Relaxed structures: amorphous Si95Mg5 oxynitride with 13% N

A learned potential made each cell by melting and quenching, and DFT then relaxed it at 0 K.

A cell of the glass, with its volume free (Mg2N8O56Si33), relaxed in r2SCAN+rVV10:
99
Lattice="11.3181 0 0 0 11.3181 0 0 0 11.3181" pbc="T T T"
O 2.192 9.249 0.263
Si 5.338 0.694 0.356
O 8.826 6.838 0.486
O 4.172 7.473 0.462
O 4.045 11.044 0.543
O 4.259 4.778 0.697
O 0 7.891 0.708
Si 3.844 3.222 0.831
N 9.175 9.565 0.799
O 6.681 11.245 0.773
O 6.586 8.285 0.916
Si 10.398 10.916 0.916
O 0.689 3.436 1.136
Si 9.756 7.981 1.187
O 4.975 2.019 1.344
Si 1.12 8.858 1.415
Si 7.983 10.593 1.568
N 9.149 0.508 1.731
Si 5.127 7.974 1.671
O 0.29 10.202 1.832
O 3.023 3.204 2.264
Si 1.455 3.903 2.427
O 1.634 5.51 2.457
O 5.07 6.702 2.645
O 4.934 9.291 2.591
O 9.74 7.534 2.729
O 1.861 8.091 2.662
O 8.745 3.063 2.782
Si 9.428 1.611 2.956
O 7.431 10.04 2.995
O 11.031 1.515 3.108
N 7.345 5.486 3.261
Mg 3.752 1.707 3.399
Si 1.664 6.709 3.535
Si 6.129 9.428 3.728
Si 8.318 4.301 3.792
O 1.104 3.412 3.946
Si 6.147 6.387 3.85
O 2.16 0.986 4.01
Si 10.036 6.633 4.026
O 9.775 5.036 4.125
Si 0.826 1.802 4.244
O 8.912 1.041 4.415
O 0.294 6.828 4.371
O 6.407 7.977 4.383
O 2.789 6.323 4.652
O 5.571 10.554 4.751
O 5.287 5.639 5.047
O 7.695 3.479 5.12
O 9.17 7.419 5.144
O 4.46 1.503 5.47
Si 3.787 5.454 5.565
Si 9.718 0.956 5.802
N 0.026 1.473 5.784
O 3.434 3.845 5.751
Si 5.443 0.25 5.977
O 6.786 1.063 6.263
O 9.589 10.755 6.336
Si 7.592 2.486 6.364
Si 3.586 2.438 6.542
Si 9.199 7.732 6.674
O 2.304 1.555 6.834
O 9.037 1.984 6.878
O 3.756 5.998 7.098
O 10.54 8.5 7.183
O 7.907 8.615 7.175
O 4.804 10.771 7.243
Si 0.81 1.205 7.283
O 8.996 6.339 7.517
O 6.851 3.273 7.561
Si 10.314 10.061 7.609
O 5.067 8.145 7.892
O 4.255 2.532 8.006
N 0.352 10.975 7.997
O 6.278 5.801 8.151
Si 4.74 6.604 8.187
Si 5.079 9.692 8.435
Si 7.926 6.292 8.697
Si 7.887 9.157 8.734
O 0.701 1.874 8.849
Si 6.67 4.203 8.807
O 9.262 10.005 8.886
O 6.568 10.038 8.99
O 8.053 4.821 9.395
Si 0.605 0.295 9.587
Si 4.428 2.485 9.622
O 4.143 6.167 9.611
N 7.722 7.686 9.621
O 4.025 9.654 9.632
O 5.563 3.704 9.813
O 2.184 0.03 9.945
O 5.329 1.186 10.112
N 3.161 2.731 10.694
Si 3.084 10.308 10.779
N 11.05 0.452 10.949
Mg 1.062 2.506 10.872
O 6.307 6.024 11.101
Si 4.675 6.051 11.146
Si 7.371 7.237 11.267

A cell of the glass, with its volume free (Mg2N8O56Si33), relaxed in r2SCAN+rVV10:
99
Lattice="10.8074 0 0 0 10.8074 0 0 0 10.8074" pbc="T T T"
Si 3.333 5.235 0.071
N 1.302 7.773 0.065
O 7.569 10.031 0.111
O 9.869 0.393 0.2
O 8.296 4.165 0.264
Si 7.209 2.935 0.453
O 2.927 3.732 0.484
Si 8.186 5.788 0.543
N 0.568 4.859 0.596
O 9.5 6.688 0.878
Si 2.091 9.124 0.928
Si 8.494 0.175 1.036
Si 0.303 6.495 0.974
O 7.883 1.666 1.213
O 5.128 10.346 1.318
O 3.228 6.196 1.383
O 1.202 10.418 1.369
O 6.1 3.543 1.477
Si 1.536 3.793 1.462
O 0.997 2.296 1.68
O 7.149 5.92 1.79
O 3.118 9.01 2.249
Si 1.491 0.9 2.357
O 8.742 10.25 2.426
Si 6.543 4.64 2.621
N 0.842 6.926 2.577
Si 4.1 10.328 2.593
N 3.119 0.935 2.787
Si 2.328 6.059 2.76
O 2.02 4.45 2.891
O 7.806 4.008 3.498
O 5.353 5.087 3.58
O 0.605 0.73 3.685
O 9.867 5.563 3.946
Si 10.615 7.029 3.95
O 9.648 8.327 3.94
Si 8.743 9.697 3.951
N 4.973 10.745 4.008
O 2.995 6.618 4.056
Si 4.042 1.398 4.209
O 4.755 2.833 4.158
Si 9.163 4.183 4.329
O 9.949 2.78 4.453
O 5.019 8.207 4.46
O 7.299 9.339 4.516
Si 10.432 1.246 4.838
O 9.26 0.131 4.874
Si 4.836 4.372 5.034
Si 5.758 9.576 4.987
Si 4.013 7.186 5.151
O 0.606 7.041 5.385
O 3.235 1.361 5.656
O 4.722 5.931 5.788
O 6.194 3.972 5.867
O 8.773 4.483 5.97
O 3.593 3.898 6.058
O 2.997 8.046 6.205
O 0.36 1.233 6.286
O 0.768 9.462 6.349
Si 1.361 7.969 6.461
O 5.512 9.768 6.537
Si 7.423 3.724 6.724
Si 3.52 2.496 6.804
O 7.775 2.206 7.032
Si 0.863 10.805 7.258
Si 9.208 5.218 7.527
O 8.679 6.741 7.478
Mg 3.941 9.644 7.565
O 4.861 1.979 7.665
N 2.367 0.091 8.039
O 2.425 2.765 8.022
O 1.129 7.477 8.005
O 7.836 4.466 8.119
O 10.605 4.84 8.052
O 5.948 6.906 8.202
O 7.965 0.332 8.547
Si 7.522 7.166 8.55
O 10.589 10.776 8.495
Si 7.943 1.923 8.629
O 7.677 8.732 8.65
O 3.53 7.707 8.893
Si 2.427 1.437 9.031
Si 5.192 1.468 9.192
O 9.412 2.302 9.228
Si 1.99 7.249 9.349
N 5.461 10.525 9.344
Mg 0.891 4.087 9.406
Si 7.149 10.044 9.352
Si 4.945 7.045 9.457
O 2.298 5.634 9.594
Si 10.4 1.056 9.663
N 6.621 2.344 9.707
O 1.036 1.852 9.843
O 3.76 1.587 9.974
O 7.682 6.456 9.979
O 4.749 5.6 10.178
O 5.385 8.181 10.542
O 3.139 9.654 10.577
Si 4.762 9.696 10.7

A cell of the glass, with its volume free (MgN8O55Si33), relaxed in r2SCAN+rVV10:
97
Lattice="10.9382 0 0 0 10.9382 0 0 0 10.9382" pbc="T T T"
N 7.929 7.722 0.211
O 1.377 1.278 0.293
O 4.531 10.284 0.294
O 7.756 10.336 0.378
O 2.928 3.317 0.469
O 0.45 3.798 0.716
O 4.459 5.287 0.723
O 9.828 5.865 0.696
O 10.518 8.423 0.811
O 2.043 7.301 0.854
O 6.872 5.485 1.041
Si 9.323 7.358 1.129
O 1.74 9.859 1.246
Si 1.07 8.442 1.493
Si 1.829 0.479 1.625
O 8.542 1.429 1.591
Si 10.488 4.734 1.66
Si 7.605 0.135 1.799
Si 4.614 10.72 1.843
Si 5.497 5.511 1.93
O 6.037 0.51 2.077
O 3.355 0.756 2.128
O 9.381 3.787 2.314
O 5.375 6.912 2.746
O 4.501 9.384 2.74
O 0.795 0.87 2.76
Si 8.776 2.413 2.848
O 9.238 7.323 2.765
O 0.233 5.572 2.898
O 5.3 4.284 2.954
O 0.862 8.108 3.064
O 8.104 10.247 3.101
O 7.321 2.687 3.424
Si 10.68 7.014 3.525
Si 5.152 8.239 3.666
O 9.594 1.631 4.005
Si 6.132 3.496 4.083
Si 0.279 1.438 4.169
O 0.741 2.998 4.294
O 6.448 8.808 4.428
Si 7.639 9.921 4.651
O 4.051 7.901 4.832
O 5.28 2.409 4.92
O 9.497 4.507 5.048
O 6.766 4.595 5.066
O 10.461 7.238 5.091
O 7.042 0.383 5.324
O 0.691 0.519 5.376
Si 0.078 3.983 5.378
O 1.122 5.215 5.496
N 8.849 9.341 5.662
Si 8.134 5.03 5.778
O 8.03 6.634 5.805
Si 5.798 1.228 5.903
O 4.606 0.122 6.03
Si 9.189 7.739 6.007
Mg 10.539 10.275 6.242
Si 3.718 8.015 6.377
O 10.917 3.166 6.808
Si 1.783 5.565 6.931
N 2.362 7.167 6.946
O 2.905 9.512 6.945
Si 3.567 0.123 7.249
O 2.84 4.32 7.173
O 8.128 4.383 7.243
O 5.04 7.89 7.321
O 2.92 1.608 7.359
O 5.96 1.907 7.39
O 9.707 7.522 7.545
O 0.535 9.427 7.782
O 0.582 5.326 8.028
Si 1.969 8.428 8.147
Si 2.912 3.04 8.186
Si 0.16 3.773 8.314
Si 10.438 8.401 8.688
O 4.114 10.78 8.72
Si 8.263 4.23 8.824
Si 5.791 2.45 8.937
Si 5.07 7.991 8.979
N 1.454 3.026 9.151
N 4.326 3.362 9.191
O 9.728 3.624 9.157
N 3.361 8.155 9.337
O 7.073 3.309 9.372
N 0.902 7.695 9.355
O 9.204 9.249 9.363
N 6.231 9.27 9.417
O 8.079 5.644 9.542
O 5.739 6.706 9.75
Si 5.262 10.633 9.849
O 5.947 1.15 9.908
O 2.728 5.553 9.893
Si 2.278 7.099 10.202
Si 7.792 9.155 10.231
Si 3.722 4.415 10.531
Si 7.099 6.34 10.604
Si 1.481 2.843 10.864

A cell of the glass, with its volume free (Mg2N8O54Si32), relaxed in r2SCAN+rVV10:
96
Lattice="10.9738 0 0 0 10.9738 0 0 0 10.9738" pbc="T T T"
O 9.128 1.984 0.023
Si 4.671 2.99 0.333
O 2.891 6.037 0.444
O 5.92 10.231 0.41
Si 10.618 1.886 0.646
N 0.384 3.467 0.604
Si 0.189 8.345 0.644
N 3.075 3.425 0.701
O 1.524 9.196 0.67
N 4.133 8.213 0.767
Si 7.761 6.576 1.039
O 6.766 7.821 1.05
O 7.152 5.094 1.261
Si 5.579 8.926 1.273
O 9.888 9.16 1.296
Si 3.728 6.788 1.6
O 5.555 3.147 1.704
Si 1.734 3.544 1.704
O 0.384 7.099 1.69
O 10.544 1.145 2.074
O 4.883 5.803 2.214
O 8.893 6.851 2.161
Si 5.969 4.599 2.278
Si 9.316 8.37 2.567
O 1.493 4.852 2.651
O 1.778 2.307 2.758
O 2.734 7.115 2.844
O 5.428 9.299 2.824
Si 1.261 6.433 2.89
Si 0.516 1.483 3.341
O 8.017 8.92 3.386
O 6.576 4.335 3.751
O 10.328 8.927 3.87
O 1.092 0.154 4.056
O 10.548 2.451 4.229
Si 4.934 9.134 4.338
N 0.528 6.679 4.407
O 3.37 9.596 4.389
O 6.459 1.708 4.45
Si 8.874 9.399 4.694
Si 6.062 3.244 4.842
O 5.178 7.597 4.807
O 4.44 3.437 4.894
Si 2.119 10.358 5.046
O 8.407 10.892 4.985
O 5.867 10.15 5.225
Si 6.877 0.434 5.373
Si 0.039 8.004 5.452
O 2.316 4.969 5.72
Si 0.863 5.65 5.738
Si 10.509 2.937 5.769
O 1.184 9.205 5.817
O 2.783 0.489 6.035
O 10.699 4.539 5.953
N 9.298 8.337 5.953
Si 3.702 4.222 6.118
O 6.725 3.54 6.294
O 0.841 2.211 6.365
O 9.104 2.528 6.379
Si 5.176 7.01 6.36
O 4.726 5.414 6.532
O 0.689 6.959 6.773
O 6.79 7.073 6.772
N 6.996 0.935 6.993
Si 2.243 1.703 6.965
O 3.269 2.968 7.115
O 4.126 7.888 7.134
Si 7.677 2.543 7.178
Si 8.116 7.932 7.181
Mg 2.316 7.997 7.613
O 7.542 9.326 7.777
O 9.004 7.046 8.195
Si 6.89 10.737 8.246
O 1.808 0.942 8.34
O 9.924 0.885 8.641
N 7.878 2.931 8.799
O 5.367 10.591 8.792
O 0.27 2.958 8.936
Si 0.44 1.348 9.092
O 2.43 8.244 9.439
Si 8.652 1.585 9.495
O 2.037 4.703 9.511
O 7.67 0.3 9.561
O 10.465 5.288 9.593
Si 9.644 6.65 9.599
Mg 6.902 4.387 9.831
Si 0.565 4.149 9.968
N 4.922 4.329 10.219
O 10.564 7.82 10.207
Si 4.954 0.018 10.315
Si 3.305 4.738 10.536
O 8.295 6.32 10.491
O 3.446 10.498 10.547
O 5.036 1.594 10.612
O 0.567 0.941 10.653
Si 2.892 8.982 10.743

A cell of the glass, with its volume free (Mg2N10O57Si35), relaxed in r2SCAN+rVV10:
104
Lattice="11.1404 0 0 0 11.1404 0 0 0 11.1404" pbc="T T T"
O 7.786 6.497 0.022
O 0.315 9.392 0.004
O 5.844 8.241 0.088
O 10.687 5.781 0.296
O 4.406 1.112 0.447
N 3.165 3.684 0.406
O 1.017 2.162 0.478
Si 4.605 2.762 0.469
O 3.729 9.69 0.558
Si 8.986 1.954 0.718
O 9.453 3.499 0.912
Si 6.623 7.156 0.981
Si 4.403 10.902 1.413
Si 1.831 3.165 1.455
Si 10.241 4.784 1.485
O 5.733 5.915 1.519
Si 11.097 9.187 1.579
O 5.478 3.272 1.734
O 9.947 8.081 1.743
O 5.98 10.523 1.677
O 8.705 1.349 2.175
N 0.606 4.244 2.229
O 10.501 10.549 2.216
N 7.339 7.994 2.277
O 9.205 5.708 2.368
O 1.226 8.649 2.435
Si 5.387 4.699 2.523
O 2.592 2.35 2.664
Si 8.899 7.296 2.679
O 3.405 11.123 2.669
Si 6.714 9.559 2.816
Si 9.303 0.127 3.035
O 3.925 4.999 3.115
N 7.963 10.342 3.643
Si 2.702 1.068 3.672
O 6.327 4.604 3.799
Si 0.842 4.886 3.817
O 5.423 9.486 3.787
Si 1.539 8.02 3.91
N 1.792 6.344 3.972
O 1.229 0.825 4.309
O 9.121 7.496 4.262
Si 3.059 5.243 4.449
O 2.942 8.684 4.376
N 9.764 0.503 4.626
O 8.463 3.711 4.63
O 1.997 4.01 4.604
O 10.644 5.063 4.662
Si 4.47 8.801 4.846
O 0.314 8.499 4.91
O 3.66 0.96 5.003
O 5.238 7.393 5.076
Si 6.99 4.116 5.185
Si 0.001 1.119 5.35
Si 8.464 10.746 5.275
Si 9.811 3.945 5.505
Si 9.955 8.173 5.463
O 10.853 2.687 5.602
O 3.902 5.355 5.815
O 6.406 2.781 5.863
O 9.078 9.432 6.019
O 6.53 5.356 6.222
Si 5.185 6.263 6.224
O 7.504 0.407 6.29
N 4.437 9.693 6.306
Si 3.976 0.275 6.45
O 10.03 7.206 6.75
O 0.203 0.378 6.799
O 9.241 4.43 6.878
Si 6.545 1.581 6.952
N 5.069 1.033 7.413
O 2.668 0.154 7.476
N 4.754 7.17 7.671
Si 4.623 8.883 7.758
Si 1.155 11.033 8.008
O 7.299 2.178 8.314
Si 9.557 7.033 8.261
O 1.007 9.456 8.426
O 7.996 6.682 8.51
Mg 9.557 3.898 8.587
O 3.535 4.983 8.939
O 10.357 5.736 8.903
Mg 3.969 0.849 9.114
O 2.867 2.421 9.197
Si 4.376 6.31 9.151
O 9.94 8.313 9.188
N 4.57 9.705 9.169
O 10.684 2.716 9.351
O 0.954 0.537 9.468
O 7.836 4.263 9.652
O 5.796 5.795 9.696
Si 7.375 5.846 9.746
Si 0.313 8.688 9.685
Si 7.002 2.815 9.765
Si 2.744 3.847 9.833
O 1.08 7.261 9.847
O 1.306 4.583 9.952
Si 0.37 5.836 10.073
O 5.45 2.989 10.196
O 3.716 7.353 10.199
Si 0.143 1.653 10.326
Si 4.454 8.771 10.573
O 7.638 1.976 10.967
O 10.014 0.967 11.105

A cell of the glass, with its volume free (Mg2N8O56Si33), relaxed in r2SCAN+rVV10:
99
Lattice="11.1744 0 0 0 11.1744 0 0 0 11.1744" pbc="T T T"
Mg 4.013 1.204 0.113
N 5.962 1.666 0.095
O 0.441 2.002 0.068
O 7.777 5.908 0.054
O 9.569 4.001 0.281
O 9.217 1.21 0.369
Si 0.179 9.356 0.657
Si 10.284 2.392 0.84
O 3.228 4.475 0.784
Si 2.694 8.049 0.902
O 3.438 9.524 0.987
Si 8.783 10.932 1.011
O 5.667 5.168 1.525
Si 6.718 1.772 1.601
Si 7.113 5.916 1.574
O 3.606 6.956 1.637
O 1.264 8.504 1.582
N 10.275 10.261 1.639
O 7.655 3.067 1.714
Si 4.081 5.389 1.801
O 3.942 0.521 2.087
Si 8.999 3.892 2.056
N 7.54 0.24 2.177
Si 2.919 10.427 2.243
O 1.472 11.126 2.271
N 10.318 3.002 2.383
O 6.714 7.272 2.361
O 8.363 5.316 2.478
O 5.589 2.287 2.711
Si 0.036 10.826 2.941
O 3.717 5.017 3.33
Si 4.647 1.233 3.438
O 3.017 9.712 3.643
Si 7.232 10.687 3.727
O 10.673 0.934 3.812
Si 6.415 7.703 3.905
O 7.286 9.075 3.93
N 5.712 0.175 4.277
O 3.388 1.794 4.294
O 4.908 8.148 4.267
O 10.932 9.814 4.265
O 2.497 7.18 4.379
Si 2.995 5.653 4.631
Si 3.386 8.506 4.627
O 6.615 6.416 4.932
O 8.469 11.038 4.851
Si 10.087 11.073 4.922
O 1.655 4.788 4.959
O 4.14 5.736 5.804
Si 3.121 1.818 5.927
Si 5.849 0.422 5.971
O 3.061 9.145 6.064
O 1.889 0.766 6.199
Si 5.736 5.758 6.18
O 7.068 1.659 6.32
Si 1.182 3.967 6.274
O 0.152 2.685 6.396
O 10.395 0.271 6.479
N 4.658 1.54 6.52
O 2.614 3.217 6.624
O 6.054 4.178 6.553
O 6.472 10.346 6.658
Si 0.516 1.203 6.983
Si 5.926 2.628 7.036
Mg 8.158 0.058 7.075
O 0.411 5.061 7.177
O 6.075 6.689 7.467
Si 3.177 8.928 7.648
O 2.605 7.44 8.025
O 4.723 8.922 8.023
O 2.506 10.126 8.515
O 5.993 2.264 8.584
Si 5.63 7.743 8.638
O 0.132 9.231 8.611
N 0.699 0.958 8.684
Si 11.017 5.05 8.697
O 8.495 10.581 8.754
O 9.413 5.047 9.038
O 9.053 8.02 9.078
Si 1.046 10.469 9.149
O 0.212 6.558 9.179
O 0.446 3.668 9.299
Si 3.063 6.715 9.405
Si 10.617 7.967 9.394
O 2.718 5.143 9.462
O 6.704 8.516 9.516
O 4.662 6.887 9.639
Si 8.12 9.306 9.59
Si 1.15 2.27 9.81
O 7.536 3.597 9.966
Si 6.13 2.843 10.082
O 4.996 4.01 10.136
N 2.797 2.415 10.15
Si 3.404 3.969 10.397
Si 8.548 4.73 10.371
O 2.357 7.58 10.588
O 1.006 10.343 10.779
O 10.641 8.214 10.992
O 8.257 9.794 11.168
